Relaxed crystal structures

ZrV3C (Pnma), relaxed in r2SCAN:
{"group": "Pnma", "cell": {"a": 7.886, "b": 3.121, "c": 10.569}, "sites": [["Zr", "4c", 0.1763, 0.25, 0.018], ["V", "4c", 0.0475, 0.25, 0.4189], ["V", "4c", 0.3476, 0.25, 0.2771], ["V", "4c", 0.3981, 0.25, 0.7361], ["C", "4c", 0.1346, 0.25, 0.633]]}

Zr2V6Sb9 (P4/nmm), relaxed in r2SCAN:
{"group": "P4/nmm", "origin": 2, "cell": {"a": 9.881, "c": 7.237}, "sites": [["Zr", "2c", 0.25, 0.25, 0.088], ["Zr", "2c", 0.25, 0.25, 0.5927], ["V", "4d", 0, 0, 0], ["V", "8i", 0.25, 0.6076, 0.1698], ["Sb", "2b", 0.75, 0.25, 0.5], ["Sb", "8i", 0.25, 0.0001, 0.8236], ["Sb", "8j", 0.0787, 0.0787, 0.3519]]}

Zr2V6Sb9 (P4/nmm), relaxed in PBEsol:
{"group": "P4/nmm", "origin": 2, "cell": {"a": 9.619, "c": 7.146}, "sites": [["Zr", "2c", 0.25, 0.25, 0.0841], ["Zr", "2c", 0.25, 0.25, 0.5846], ["V", "4d", 0, 0, 0], ["V", "8i", 0.25, 0.6119, 0.1573], ["Sb", "2b", 0.75, 0.25, 0.5], ["Sb", "8i", 0.25, 0.0025, 0.8154], ["Sb", "8j", 0.0771, 0.0771, 0.3457]]}

ZrVTc (Imma), relaxed in r2SCAN:
{"group": "Imma", "cell": {"a": 5.225, "b": 5.26, "c": 7.303}, "sites": [["Zr", "4e", 0, 0.25, 0.6237], ["V", "4a", 0, 0, 0], ["Tc", "4c", 0.25, 0.25, 0.25]]}
